Relaxed structures from a DFT study of these cases:
- an O vacancy with added 2 H near the interface of amorphous HfO2 on amorphous In2O3
- an O vacancy near the interface of amorphous HfO2 on amorphous In2O3

They can include metastable forms and reference structures, such as a clean host or a free molecule. Learned potentials proposed many of the starting structures, and made any amorphous part.

A periodic cell (H2Hf40In52O157, charge +4), relaxed in r2SCAN:
251
Lattice="11 0 0 0 11 0 0 0 26.2338" pbc="T T T"
O 7.814 3.74 0.027
O 10.907 9.53 0.002
O 9.592 7.152 0.249
Hf 7.751 8.129 0.201
Hf 5.824 5.367 0.336
O 0.062 4.593 0.435
In 1.916 5.66 0.428
O 5.872 9.417 0.363
O 4.065 6.299 0.498
In 9.867 0.27 0.624
O 1.108 0.871 0.593
O 7.776 0.901 0.747
O 2.785 3.668 1.02
O 2.746 9.697 1.124
In 4.18 8.231 1.163
In 5.78 0.319 1.418
In 0.82 2.933 1.438
O 3.844 1.256 1.63
O 6.786 6.987 1.601
O 8.745 9.345 1.658
In 10.808 8.289 1.79
O 9.978 2.008 1.918
O 1.617 7.213 1.987
In 8.018 2.896 2.052
O 5.714 4.546 2.16
In 2.169 0.175 2.456
O 6.207 2.002 2.629
In 4.278 3.066 2.666
O 1.079 4.754 2.966
O 0.264 10.223 3.073
O 4.388 7.457 3.215
O 8.383 4.692 3.258
In 7.58 9.25 3.309
O 1.463 1.96 3.353
In 6.552 5.98 3.44
O 5.703 10.228 3.397
In 2.521 6.353 3.636
In 10.304 5.434 3.753
O 10.26 7.602 3.846
In 10.405 1.395 3.932
O 8.384 1.957 4.086
O 3.563 4.483 4.193
In 6.531 0.986 4.526
O 7.199 7.649 4.471
O 4.523 2.013 4.61
O 2.765 10.456 4.605
In 1.633 3.616 4.723
In 4.343 8.932 4.72
O 10.521 3.394 4.898
In 0.785 9.284 4.864
O 8.028 10.389 5.001
O 2.352 7.902 5.141
In 8.377 3.686 5.366
O 6.446 5.117 5.413
O 1.246 5.562 5.625
In 8.92 7.634 5.645
O 10.832 0.503 5.778
In 4.904 3.747 5.782
O 9.274 5.612 5.752
In 3.43 0.897 5.956
O 6.79 2.519 6.125
O 2.005 2.406 6.447
O 10.452 8.876 6.511
O 5.26 10.817 6.52
O 4.686 7.974 6.575
In 9.172 10.586 6.694
In 2.663 6.675 6.92
In 10.726 5.106 7.14
In 6.016 6.345 7.126
O 4.188 5.158 7.225
O 7.593 7.946 7.249
In 0.254 1.882 7.398
O 9.604 3.196 7.448
O 4.34 2.294 7.453
In 6.229 1.412 7.736
In 5.868 9.272 7.946
O 1.566 4.911 8.149
O 7.697 10.948 8.099
O 10.698 0.047 8.382
H 3.788 0.983 8.536
In 3.009 3.521 8.485
O 10.198 6.709 8.462
O 7.314 5.096 8.577
O 1.824 7.627 8.552
In 0.137 8.788 8.699
In 8.213 7.112 9.129
O 5.849 7.425 9.052
O 3.806 0.234 9.157
H 10.399 0.36 9.254
O 1.403 2.162 9.301
In 8.637 3.471 9.345
O 6.472 2.309 9.591
O 9.297 9.004 9.701
In 0.938 5.96 9.813
O 10.373 4.441 9.918
In 5.959 4.473 10.102
O 6.108 9.963 10.075
O 3.983 4.062 10.197
In 8.148 10.792 10.243
In 2.062 0.5 10.452
O 9.281 1.691 10.483
O 1.075 9.738 10.531
In 5.269 0.862 10.77
In 0.233 2.968 11.051
In 5.485 7.925 11.076
O 3.4 7.301 11.237
O 7.791 7.311 11.174
O 7.745 4.164 11.267
O 0.336 7.088 11.418
O 1.603 4.709 11.544
O 5.664 5.851 11.67
O 3.535 1.087 11.765
In 9.593 8.2 11.817
In 3.625 5.324 12.001
In 1.871 8.455 12.003
O 6.88 0.803 12.061
O 8.84 10.129 12.145
O 0.907 1.363 12.273
In 8.161 2.482 12.4
In 7.578 5.811 12.695
O 10.164 3.594 12.837
In 0.092 5.464 12.953
O 5.732 8.683 13.043
O 4.451 3.683 13.123
In 10.463 10.974 13.16
In 2.924 2.342 13.316
O 0.088 8.985 13.299
O 9.401 6.718 13.38
In 7.141 10.13 13.464
O 3.068 9.089 13.552
O 9.194 1.503 13.957
O 7.109 3.353 14.089
O 3.936 6.076 14.137
O 1.525 3.775 14.17
O 6.717 5.938 14.561
O 3.606 1.024 14.727
Hf 10.962 2.609 14.657
O 0.752 6.393 14.69
Hf 4.45 8.08 14.705
Hf 5.373 4.306 14.826
O 8.69 9.208 14.787
O 0.499 0.582 14.914
In 2.221 10.439 14.875
O 6.858 0.376 15.147
Hf 10.419 8.023 15.166
Hf 2.396 5.513 15.531
Hf 7.875 2.227 15.633
O 9.59 3.662 15.627
O 6.137 8.416 15.717
O 1.177 8.817 15.706
O 3.534 3.849 15.882
O 3.846 9.732 16.102
Hf 4.895 0.619 16.267
O 5.863 2.626 16.265
O 9.231 6.543 16.264
O 3.301 7.175 16.301
Hf 7.142 6.869 16.411
O 9.151 0.895 16.556
O 0.819 2.391 16.598
Hf 8.113 10.113 16.557
O 5.672 5.398 16.693
O 10.088 9.479 16.963
Hf 9.35 4.761 17.316
O 1.686 5.039 17.345
Hf 2.272 8.544 17.394
Hf 0.035 0.746 17.491
O 7.994 3.25 17.478
O 6.267 10.73 17.494
O 3.661 1.205 17.681
Hf 2.519 3.113 17.662
O 7.819 8.395 17.712
O 1.564 10.452 17.817
Hf 6.203 4.032 18.009
O 0.653 7.492 18.087
O 7.633 5.651 18.224
O 4.346 3.514 18.528
O 10.575 4.471 18.795
O 8.486 10.391 18.841
Hf 9.969 8.63 18.854
O 1.46 1.676 18.968
O 10.043 1.591 19.063
O 3.143 9.067 19.203
Hf 6.574 9.685 19.153
O 5.827 7.855 19.335
Hf 2.915 0.167 19.396
Hf 1.187 5.84 19.354
O 3.123 6.291 19.522
O 2.099 3.905 19.63
O 9.026 7.233 19.897
O 4.961 10.728 19.913
O 6.118 4.483 20.071
Hf 0.214 2.954 20.156
Hf 7.138 6.417 20.204
O 10.553 9.951 20.226
Hf 8.918 0.625 20.464
Hf 4.082 3.695 20.517
Hf 4.021 7.676 20.473
O 7.203 1.824 20.61
O 0.473 7.455 20.586
O 3.68 1.723 20.774
O 7.188 10.268 21.082
O 0.279 4.935 21.183
O 1.941 10.784 21.231
O 8.425 5.155 21.276
O 9.571 2.513 21.371
Hf 5.615 0.809 21.523
O 5.48 6.676 21.468
Hf 0.871 9.114 21.709
Hf 9.899 6.551 21.829
Hf 7.452 3.516 21.854
O 1.09 2.488 22.005
O 3.197 4.739 21.975
O 7.806 7.614 22.005
O 2.794 8.102 22.005
O 5.37 2.881 22.151
O 9.349 0.14 22.394
O 10.039 8.545 22.616
O 4.281 10.944 22.746
Hf 2.478 1.09 22.835
Hf 8.076 9.571 22.902
Hf 1.33 4.47 23.007
O 6.461 4.82 23.193
O 0.717 6.51 23.159
Hf 10.247 1.821 23.306
Hf 6.446 6.845 23.345
O 6.816 0.36 23.564
O 8.217 2.83 23.552
Hf 4.453 4.413 23.617
O 6.19 8.871 23.669
O 3.009 2.842 23.824
O 1.201 9.085 23.798
O 0.835 0.638 23.873
O 9.306 6.29 23.892
O 4.531 6.473 23.883
O 10.781 3.689 24.021
Hf 2.641 7.345 23.958
O 2.512 5.247 24.514
Hf 5.058 10.339 24.531
Hf 10.515 7.892 24.649
O 8.644 9.027 24.798
O 3.177 0.446 24.868
O 9.379 1.189 25.046
O 3.566 8.905 24.991
Hf 7.439 1.789 25.105
In 9.465 4.792 25.359
O 6.92 6.595 25.352
O 5.058 3.838 25.484
Hf 1.786 10.141 25.534
O 5.516 1.098 25.636
O 1.32 7.4 25.586
In 3.591 2.243 25.879

A periodic cell (H2Hf40In52O157), relaxed in r2SCAN:
251
Lattice="11 0 0 0 11 0 0 0 26.2338" pbc="T T T"
O 9.534 7.148 0.235
Hf 7.721 8.148 0.194
O 5.845 9.473 0.246
Hf 5.617 5.489 0.316
O 0.009 4.597 0.406
O 3.919 6.454 0.493
In 9.85 0.259 0.622
O 1.083 0.857 0.555
In 1.829 5.712 0.558
O 7.749 0.879 0.723
O 2.735 3.7 0.989
O 2.784 9.703 1.096
In 5.751 0.363 1.383
In 0.777 2.936 1.417
In 4.297 8.306 1.364
O 3.803 1.291 1.585
O 6.549 7.159 1.6
O 8.7 9.347 1.623
O 9.924 2.011 1.878
In 10.748 8.339 1.854
In 7.963 2.91 2.046
O 5.611 4.619 2.094
O 1.545 7.276 2.058
In 2.147 0.18 2.442
O 6.14 2.046 2.61
In 4.221 3.088 2.686
O 1.037 4.791 2.9
O 0.198 10.236 3.05
O 8.277 4.743 3.122
O 5.665 10.198 3.218
O 1.39 1.976 3.29
O 4.308 7.491 3.34
In 7.538 9.236 3.302
In 6.471 5.984 3.442
In 10.195 5.394 3.653
In 2.405 6.447 3.76
O 10.091 7.534 3.753
In 10.32 1.414 3.914
O 8.294 1.999 4.067
O 3.53 4.527 4.18
In 6.415 0.964 4.542
O 7.127 7.642 4.473
O 2.71 10.535 4.479
O 4.41 2.004 4.611
In 1.592 3.639 4.66
O 10.454 3.43 4.779
In 4.311 9.033 4.807
O 8.003 10.432 4.931
In 0.799 9.507 4.957
O 2.294 8.034 5.258
In 8.318 3.651 5.439
O 6.441 5.046 5.399
O 1.279 5.608 5.581
In 8.911 7.612 5.599
O 9.255 5.585 5.713
O 10.773 0.494 5.754
In 4.85 3.716 5.799
In 3.307 0.869 6.053
O 5.205 10.682 6.137
O 6.743 2.419 6.186
O 1.929 2.505 6.377
O 10.414 8.889 6.514
O 4.663 7.894 6.607
In 9.068 10.568 6.688
In 2.704 6.681 6.954
In 10.746 5.117 7.085
In 6.057 6.325 7.14
O 7.605 7.918 7.215
O 4.225 5.158 7.268
In 0.268 1.872 7.404
O 4.282 2.318 7.428
O 9.606 3.212 7.405
H 2.395 10.928 7.511
In 6.082 1.358 7.829
In 5.772 9.31 7.846
O 1.575 4.913 8.124
O 7.549 10.804 8.139
O 10.625 0.061 8.383
In 3.033 3.548 8.525
O 10.211 6.66 8.486
O 7.331 5.17 8.607
O 1.861 7.574 8.609
In 0.203 8.778 8.623
O 4.745 10.938 8.959
In 8.226 7.169 9.143
O 5.949 7.637 9.13
H 10.635 0.318 9.321
O 1.518 2.062 9.267
In 8.691 3.466 9.345
In 2.657 0.231 9.495
O 6.621 2.386 9.587
In 0.896 5.914 9.821
O 9.431 8.97 9.755
O 10.506 4.268 9.924
O 4.042 4.108 10.225
In 6.032 4.484 10.151
In 8.369 10.766 10.182
O 1.347 9.844 10.279
O 9.34 1.695 10.561
In 5.499 0.877 10.81
O 6.486 9.981 10.932
In 0.378 2.802 11.094
O 7.891 7.295 11.232
In 5.595 7.953 11.181
O 3.52 1.019 11.283
O 7.844 4.249 11.285
O 3.509 7.359 11.278
O 0.419 7.136 11.437
O 1.665 4.711 11.55
O 5.723 5.851 11.745
In 9.655 8.247 11.869
In 1.955 8.594 11.854
In 3.658 5.365 12.005
O 8.881 10.226 12.186
O 6.701 1.217 12.431
In 8.283 2.575 12.413
O 1.027 1.652 12.784
O 10.21 3.652 12.835
In 7.655 5.829 12.765
In 3.071 2.158 12.979
In 0.203 5.488 12.982
O 4.422 3.66 13.147
O 5.789 8.581 13.223
In 6.984 10.266 13.21
O 0.181 9.024 13.303
O 9.489 6.756 13.453
O 3.101 9.052 13.539
In 10.151 10.772 13.732
O 9.239 1.595 14.025
O 7.179 3.474 14.157
O 3.987 6.061 14.195
O 1.51 4.033 14.271
O 3.67 0.975 14.577
Hf 0.133 2.64 14.573
O 6.73 5.99 14.616
O 8.79 9.301 14.734
Hf 5.38 4.31 14.826
O 0.799 6.477 14.754
Hf 4.483 8.084 14.754
In 2.216 10.434 14.77
O 6.874 0.335 15.13
O 0.487 0.543 15.164
Hf 10.461 7.966 15.201
Hf 2.42 5.501 15.543
Hf 7.92 2.228 15.616
O 9.668 3.635 15.64
O 1.187 8.866 15.732
O 3.569 3.841 15.936
O 6.154 8.417 15.858
O 3.826 9.758 16.082
Hf 4.9 0.62 16.202
O 5.884 2.602 16.257
O 9.233 6.536 16.297
O 3.324 7.189 16.355
Hf 7.131 6.831 16.467
Hf 8.065 10.078 16.527
O 9.124 0.832 16.568
O 0.89 2.444 16.595
O 5.672 5.357 16.729
O 10.058 9.416 16.947
Hf 9.39 4.727 17.285
Hf 0.08 0.766 17.415
O 1.72 5.058 17.38
Hf 2.274 8.555 17.389
O 8.024 3.229 17.476
O 6.231 10.722 17.48
O 3.641 1.175 17.625
Hf 2.552 3.124 17.655
O 7.839 8.373 17.765
O 1.51 10.429 17.91
Hf 6.229 3.986 18.018
O 0.655 7.493 18.101
O 7.643 5.612 18.247
O 4.389 3.435 18.56
O 10.598 4.458 18.789
Hf 9.938 8.627 18.832
O 8.46 10.398 18.817
O 10.065 1.576 19.031
O 1.484 1.687 18.96
Hf 6.556 9.684 19.137
O 3.179 9.06 19.202
Hf 2.918 0.167 19.387
Hf 1.201 5.837 19.358
O 5.831 7.843 19.356
O 2.123 3.905 19.64
O 3.138 6.283 19.555
O 9.056 7.19 19.895
O 4.962 10.742 19.912
Hf 0.231 2.941 20.135
O 6.125 4.472 20.084
Hf 7.146 6.405 20.205
O 10.496 9.924 20.25
Hf 8.935 0.611 20.426
Hf 4.085 3.673 20.529
Hf 4.023 7.673 20.502
O 7.2 1.808 20.586
O 0.498 7.445 20.614
O 3.656 1.712 20.795
O 7.184 10.248 21.058
O 0.284 4.927 21.178
O 1.925 10.762 21.211
O 9.579 2.497 21.338
O 8.428 5.139 21.283
Hf 5.629 0.784 21.545
O 5.483 6.66 21.492
Hf 0.855 9.105 21.724
Hf 7.449 3.495 21.831
Hf 9.902 6.537 21.827
O 1.089 2.481 21.992
O 3.198 4.738 21.975
O 7.803 7.605 21.979
O 2.786 8.073 22.032
O 5.372 2.855 22.151
O 9.329 0.134 22.372
O 10.02 8.533 22.622
O 4.258 10.923 22.722
Hf 2.48 1.077 22.819
Hf 8.055 9.566 22.878
Hf 1.323 4.459 23.016
O 6.461 4.793 23.184
O 0.669 6.479 23.187
Hf 10.237 1.8 23.284
Hf 6.489 6.815 23.36
O 6.787 0.333 23.505
O 8.213 2.782 23.507
Hf 4.444 4.412 23.613
O 6.169 8.844 23.63
O 0.823 0.61 23.825
O 2.996 2.837 23.808
O 1.169 9.052 23.806
O 9.232 6.289 23.872
O 4.566 6.452 23.945
O 10.757 3.674 23.999
Hf 2.635 7.324 23.999
O 2.507 5.24 24.501
Hf 5.043 10.317 24.531
Hf 10.486 7.884 24.664
O 8.599 9.021 24.781
O 3.158 0.449 24.852
O 3.535 8.926 24.911
O 9.373 1.14 25.014
Hf 7.445 1.791 25.108
In 9.42 4.786 25.337
O 6.916 6.561 25.383
O 5.002 3.889 25.496
Hf 1.79 10.119 25.541
O 5.501 1.137 25.575
O 1.287 7.379 25.593
In 3.556 2.257 25.874
O 7.851 3.63 26.188
O 10.889 9.512 26.217

A periodic cell (H2Hf40In52O157), relaxed in r2SCAN:
251
Lattice="11 0 0 0 11 0 0 0 26.2338" pbc="T T T"
O 9.545 7.143 0.212
Hf 7.711 8.173 0.157
O 5.905 9.482 0.161
Hf 5.578 5.506 0.313
O 0.017 4.616 0.439
In 1.863 5.708 0.469
O 3.919 6.51 0.55
In 9.879 0.265 0.581
O 1.116 0.822 0.551
O 7.757 0.896 0.715
O 2.729 3.693 1.008
O 2.798 9.584 1.136
In 5.769 0.339 1.345
In 0.784 2.934 1.466
In 4.457 8.334 1.505
O 3.806 1.248 1.558
O 6.511 7.208 1.613
O 8.678 9.34 1.596
O 9.932 1.997 1.85
In 10.746 8.343 1.772
In 7.947 2.894 2.011
O 5.597 4.583 2.077
O 1.35 7.02 2.123
In 2.17 0.124 2.441
O 6.124 1.988 2.622
In 4.199 3.037 2.672
O 0.215 10.174 2.925
O 0.862 4.553 3.046
O 8.271 4.774 3
O 5.543 9.953 3.021
O 1.394 1.89 3.316
In 7.511 9.165 3.279
In 10.141 5.557 3.396
In 6.405 5.958 3.446
O 4.308 7.328 3.421
O 10.065 7.649 3.745
In 10.288 1.274 3.829
In 2.39 6.302 3.783
O 8.301 2.033 4.011
O 3.474 4.41 4.174
In 6.397 0.96 4.54
O 7.159 7.575 4.468
O 2.658 10.461 4.502
O 4.382 1.941 4.607
In 1.545 3.5 4.77
In 4.237 8.955 4.821
In 0.703 9.341 4.848
O 7.899 10.449 4.864
O 10.522 2.962 5.201
O 2.242 7.942 5.214
O 6.468 5.017 5.412
In 8.35 3.596 5.45
O 9.406 5.454 5.506
O 10.716 0.19 5.553
O 1.328 5.495 5.62
In 8.904 7.447 5.627
In 4.874 3.673 5.765
In 3.279 0.808 6.062
O 5.14 10.608 6.089
O 6.74 2.377 6.163
O 10.384 8.731 6.49
O 1.856 2.369 6.593
O 4.604 7.858 6.642
In 8.986 10.369 6.646
In 10.911 1.745 7.041
In 2.647 6.679 6.973
In 10.743 5.04 7.09
O 4.192 5.125 7.208
In 6.009 6.301 7.17
O 7.584 7.882 7.19
O 4.293 2.282 7.399
O 9.44 3.276 7.482
H 2.335 10.855 7.62
In 5.761 9.3 7.83
In 6.101 1.372 7.855
O 7.462 10.753 8.095
O 1.572 4.957 8.166
O 10.274 0.108 8.277
In 3.047 3.59 8.423
O 10.124 6.555 8.43
O 7.259 5.178 8.643
O 1.761 7.646 8.574
In 0.194 8.973 8.58
O 4.769 10.903 8.974
In 8.208 7.166 9.14
O 5.937 7.647 9.126
In 8.663 3.54 9.414
In 2.721 0.069 9.485
O 6.609 2.389 9.618
O 1.885 2.143 9.702
O 9.449 8.904 9.721
In 0.819 5.981 9.808
O 10.516 4.287 9.942
In 8.68 10.872 9.987
O 3.995 4.146 10.19
In 5.987 4.483 10.2
O 1.315 9.87 10.335
H 2.593 2.156 10.397
O 9.318 1.83 10.663
In 5.588 0.818 10.824
O 6.639 9.999 10.911
In 0.285 2.862 11.19
O 7.885 7.315 11.236
In 5.624 8.01 11.177
O 3.586 1.028 11.293
O 7.807 4.285 11.329
O 3.516 7.423 11.259
O 0.395 7.17 11.453
O 1.639 4.779 11.579
O 5.696 5.896 11.752
In 9.641 8.298 11.851
In 1.944 8.599 11.892
In 3.63 5.416 11.992
O 9.005 10.327 12.074
O 6.652 1.244 12.519
In 8.229 2.603 12.463
O 1.027 1.681 12.814
In 7.635 5.883 12.78
O 10.181 3.718 12.897
In 3.099 2.161 13.011
In 0.194 5.543 13.004
O 4.417 3.696 13.137
O 5.811 8.644 13.214
In 7.099 10.282 13.163
O 0.199 9.049 13.314
O 9.471 6.82 13.458
O 3.114 9.076 13.558
In 10.233 10.855 13.649
O 9.245 1.628 14.045
O 7.18 3.523 14.2
O 3.968 6.098 14.187
O 1.512 4.064 14.29
O 3.664 0.998 14.607
Hf 0.134 2.687 14.604
O 6.679 6.051 14.612
O 8.783 9.402 14.647
Hf 4.519 8.115 14.743
Hf 5.369 4.344 14.827
O 0.779 6.504 14.786
In 2.227 10.447 14.806
O 6.882 0.373 15.145
O 0.498 0.573 15.179
Hf 10.444 8.019 15.173
Hf 2.42 5.539 15.549
Hf 7.925 2.241 15.643
O 9.669 3.659 15.673
O 1.192 8.879 15.738
O 6.203 8.472 15.845
O 3.573 3.873 15.936
O 3.852 9.775 16.091
Hf 4.922 0.641 16.205
O 5.886 2.626 16.279
O 9.204 6.556 16.284
O 3.35 7.217 16.36
Hf 7.126 6.854 16.477
Hf 8.052 10.092 16.491
O 9.133 0.838 16.583
O 0.895 2.486 16.608
O 5.676 5.375 16.734
O 10.018 9.357 16.882
Hf 9.386 4.76 17.304
Hf 0.094 0.808 17.412
O 1.742 5.089 17.394
Hf 2.275 8.565 17.39
O 8.034 3.246 17.502
O 6.245 10.748 17.488
O 3.649 1.196 17.627
Hf 2.566 3.153 17.66
O 7.823 8.389 17.777
O 1.502 10.447 17.896
Hf 6.233 4.001 18.021
O 0.661 7.514 18.124
O 7.64 5.631 18.254
O 4.393 3.461 18.567
O 10.61 4.485 18.798
Hf 9.917 8.639 18.802
O 8.483 10.405 18.798
O 10.073 1.6 19.03
O 1.492 1.708 18.957
Hf 6.572 9.691 19.125
O 3.166 9.069 19.207
Hf 2.924 0.183 19.375
Hf 1.214 5.856 19.371
O 5.835 7.852 19.357
O 3.159 6.282 19.575
O 2.128 3.921 19.651
O 9.078 7.193 19.884
O 4.963 10.738 19.904
Hf 0.238 2.959 20.136
O 6.129 4.485 20.092
Hf 7.152 6.418 20.208
O 10.505 9.919 20.228
Hf 8.941 0.622 20.411
Hf 4.085 3.695 20.533
Hf 4.04 7.689 20.5
O 7.203 1.816 20.571
O 0.528 7.432 20.649
O 3.67 1.727 20.775
O 7.195 10.257 21.037
O 0.29 4.931 21.197
O 1.929 10.781 21.199
O 9.581 2.51 21.33
O 8.434 5.145 21.275
Hf 5.626 0.794 21.526
O 5.493 6.669 21.504
Hf 0.862 9.122 21.708
Hf 7.455 3.5 21.816
Hf 9.91 6.541 21.823
O 1.095 2.498 21.992
O 3.199 4.747 22
O 7.817 7.607 21.962
O 2.804 8.08 22.031
O 5.372 2.862 22.15
O 9.337 0.139 22.349
O 10.03 8.541 22.609
O 4.259 10.938 22.706
Hf 2.472 1.074 22.821
Hf 8.059 9.572 22.853
Hf 1.322 4.458 23.029
O 6.472 4.786 23.188
O 0.657 6.475 23.228
Hf 10.238 1.808 23.27
Hf 6.52 6.806 23.364
O 6.794 0.328 23.483
O 8.213 2.775 23.487
Hf 4.462 4.401 23.617
O 6.178 8.835 23.595
O 0.813 0.618 23.798
O 2.992 2.836 23.82
O 1.187 9.059 23.784
O 9.208 6.295 23.858
O 10.758 3.676 24.017
O 4.589 6.436 23.972
Hf 2.661 7.337 23.981
O 2.505 5.252 24.527
Hf 5.058 10.315 24.503
Hf 10.501 7.893 24.636
O 8.604 9.014 24.755
O 3.153 0.418 24.853
O 3.565 8.923 24.872
O 9.367 1.124 24.986
Hf 7.448 1.792 25.086
In 9.43 4.809 25.352
O 6.918 6.549 25.4
O 4.976 3.895 25.511
O 5.5 1.147 25.551
O 1.328 7.453 25.604
Hf 1.833 10.051 25.57
In 3.533 2.235 25.87
O 7.865 3.616 26.16
O 10.883 9.512 26.163

A periodic cell (H2Hf40In52O157, charge +3, net moment 1 μB), relaxed in r2SCAN:
251
Lattice="11 0 0 0 11 0 0 0 26.2338" pbc="T T T"
O 7.814 3.725 0.01
O 9.585 7.151 0.247
Hf 7.748 8.129 0.204
Hf 5.803 5.38 0.331
O 5.857 9.418 0.343
O 0.053 4.596 0.431
In 1.911 5.666 0.451
O 4.054 6.319 0.482
In 9.861 0.265 0.626
O 1.102 0.87 0.582
O 7.769 0.897 0.738
O 2.776 3.673 1.01
O 2.754 9.705 1.107
In 4.18 8.232 1.206
In 5.775 0.319 1.415
In 0.813 2.934 1.432
O 3.839 1.264 1.619
O 6.756 7.002 1.593
O 8.738 9.355 1.64
In 10.814 8.302 1.805
O 9.967 2.012 1.905
In 8.004 2.902 2.049
O 1.636 7.23 1.993
O 5.699 4.556 2.147
In 2.169 0.179 2.449
O 6.196 2.007 2.62
In 4.27 3.071 2.668
O 1.068 4.766 2.952
O 0.258 10.222 3.06
O 8.346 4.701 3.237
O 4.386 7.449 3.241
O 1.449 1.968 3.337
In 7.593 9.263 3.31
In 6.506 6.001 3.441
O 5.708 10.23 3.374
In 10.269 5.431 3.702
In 2.486 6.376 3.681
O 10.217 7.583 3.801
In 10.391 1.408 3.927
O 8.373 1.972 4.079
O 3.559 4.491 4.184
In 6.519 0.991 4.527
O 7.181 7.665 4.468
O 4.517 2.018 4.609
O 2.778 10.481 4.559
In 1.628 3.625 4.71
In 4.354 8.949 4.736
O 10.511 3.412 4.875
In 0.81 9.376 4.899
O 8.039 10.411 4.988
O 2.347 7.95 5.166
In 8.364 3.702 5.361
O 6.437 5.123 5.407
O 1.286 5.582 5.614
In 8.921 7.641 5.626
O 9.278 5.619 5.729
O 10.857 0.493 5.761
In 4.892 3.751 5.785
In 3.423 0.897 5.962
O 6.784 2.532 6.123
O 2.007 2.431 6.441
O 10.451 8.877 6.506
O 5.269 10.811 6.495
O 4.683 7.968 6.587
In 9.174 10.59 6.691
In 2.684 6.702 6.935
In 10.742 5.118 7.104
In 6.023 6.345 7.129
O 4.192 5.157 7.239
O 7.598 7.947 7.243
In 0.267 1.887 7.402
O 9.621 3.211 7.447
O 4.341 2.285 7.466
In 6.24 1.417 7.733
In 5.874 9.277 7.95
O 1.558 4.907 8.149
O 7.703 10.949 8.106
O 10.716 0.045 8.376
H 3.801 0.957 8.527
In 3.016 3.531 8.485
O 10.206 6.702 8.455
O 7.325 5.099 8.58
O 1.833 7.626 8.58
In 0.143 8.788 8.683
In 8.22 7.114 9.124
O 5.862 7.426 9.058
O 3.821 0.21 9.154
H 10.423 0.349 9.254
O 1.409 2.167 9.322
In 8.65 3.477 9.344
O 6.485 2.316 9.597
O 9.311 9 9.705
In 0.923 5.954 9.81
O 10.365 4.451 9.967
In 5.969 4.475 10.102
O 6.123 9.954 10.099
O 3.99 4.066 10.204
In 8.162 10.793 10.243
In 2.08 0.496 10.438
O 9.295 1.696 10.503
O 1.062 9.755 10.552
In 5.283 0.863 10.763
In 0.24 2.961 11.066
In 5.501 7.93 11.08
O 7.802 7.313 11.177
O 7.75 4.169 11.278
O 3.419 7.311 11.253
O 0.349 7.089 11.428
O 1.611 4.708 11.555
O 5.672 5.853 11.678
O 3.543 1.076 11.762
In 9.606 8.204 11.81
In 3.632 5.326 11.996
In 1.881 8.462 11.996
O 6.879 0.809 12.078
O 8.847 10.13 12.15
O 0.921 1.386 12.34
In 8.166 2.483 12.399
In 7.588 5.816 12.696
O 10.168 3.599 12.855
In 0.098 5.467 12.951
O 4.449 3.68 13.132
O 5.737 8.677 13.062
In 10.468 10.974 13.171
In 2.921 2.337 13.304
O 0.092 8.987 13.309
O 9.41 6.728 13.388
In 7.143 10.133 13.458
O 3.066 9.087 13.562
O 9.195 1.501 13.964
O 7.109 3.348 14.095
O 3.945 6.072 14.147
O 1.533 3.781 14.187
O 6.73 5.932 14.568
O 3.595 1.026 14.734
Hf 10.971 2.606 14.651
O 0.753 6.39 14.696
Hf 4.452 8.077 14.707
Hf 5.376 4.303 14.826
O 8.681 9.2 14.793
In 2.213 10.436 14.877
O 0.481 0.568 14.957
O 6.854 0.371 15.153
Hf 10.418 8.016 15.16
Hf 2.398 5.505 15.53
Hf 7.878 2.221 15.633
O 9.597 3.653 15.631
O 6.129 8.405 15.74
O 1.175 8.81 15.712
O 3.541 3.847 15.894
O 3.843 9.732 16.104
Hf 4.892 0.615 16.264
O 5.865 2.62 16.271
O 9.235 6.537 16.268
O 3.299 7.17 16.306
Hf 7.143 6.861 16.415
O 9.142 0.887 16.564
O 0.824 2.396 16.601
Hf 8.109 10.108 16.558
O 5.673 5.393 16.698
O 10.088 9.482 16.963
Hf 9.354 4.755 17.314
O 1.687 5.038 17.347
Hf 2.269 8.535 17.395
Hf 0.04 0.739 17.473
O 7.996 3.247 17.48
O 6.26 10.72 17.495
O 3.664 1.2 17.685
Hf 2.521 3.111 17.661
O 7.828 8.387 17.718
O 1.565 10.446 17.819
Hf 6.204 4.026 18.01
O 0.648 7.488 18.093
O 7.635 5.644 18.227
O 4.349 3.506 18.533
O 10.577 4.464 18.795
Hf 9.96 8.625 18.848
O 8.479 10.388 18.839
O 1.464 1.671 18.966
O 10.048 1.579 19.057
O 3.145 9.063 19.203
Hf 6.57 9.679 19.154
O 5.827 7.847 19.332
Hf 2.915 0.162 19.396
Hf 1.186 5.835 19.357
O 3.12 6.293 19.518
O 2.102 3.901 19.63
O 9.029 7.223 19.897
O 4.961 10.72 19.92
O 6.12 4.476 20.073
Hf 0.217 2.945 20.152
Hf 7.139 6.411 20.206
O 10.545 9.94 20.225
Hf 8.92 0.619 20.458
Hf 4.084 3.682 20.52
Hf 4.019 7.673 20.475
O 7.201 1.816 20.606
O 0.476 7.446 20.593
O 3.676 1.715 20.779
O 7.189 10.26 21.079
O 0.279 4.927 21.182
O 1.936 10.777 21.228
O 8.427 5.147 21.274
O 9.572 2.505 21.364
Hf 5.621 0.796 21.535
O 5.479 6.672 21.466
Hf 0.867 9.107 21.71
Hf 7.45 3.509 21.849
Hf 9.9 6.543 21.83
O 1.089 2.482 22
O 3.197 4.736 21.97
O 7.804 7.606 22
O 2.79 8.095 22.006
O 5.37 2.87 22.152
O 9.348 0.134 22.389
O 10.034 8.538 22.614
O 4.275 10.934 22.743
Hf 2.479 1.085 22.832
Hf 8.074 9.566 22.899
Hf 1.33 4.463 23.009
O 6.459 4.816 23.184
O 0.713 6.5 23.16
Hf 10.244 1.814 23.303
Hf 6.448 6.84 23.346
O 6.809 0.356 23.549
O 8.216 2.82 23.543
Hf 4.45 4.412 23.615
O 6.185 8.867 23.657
O 3.004 2.841 23.817
O 1.191 9.076 23.797
O 0.833 0.631 23.864
O 9.3 6.286 23.888
O 4.532 6.47 23.882
O 10.778 3.682 24.017
Hf 2.636 7.339 23.963
O 2.513 5.242 24.511
Hf 5.052 10.329 24.536
Hf 10.51 7.888 24.654
O 8.636 9.022 24.793
O 3.174 0.449 24.862
O 9.375 1.177 25.039
O 3.554 8.909 24.966
Hf 7.437 1.789 25.106
O 6.925 6.588 25.347
In 9.459 4.791 25.357
O 5.052 3.842 25.48
Hf 1.784 10.141 25.529
O 5.513 1.099 25.624
O 1.314 7.39 25.586
In 3.587 2.244 25.878
O 10.905 9.524 26.229
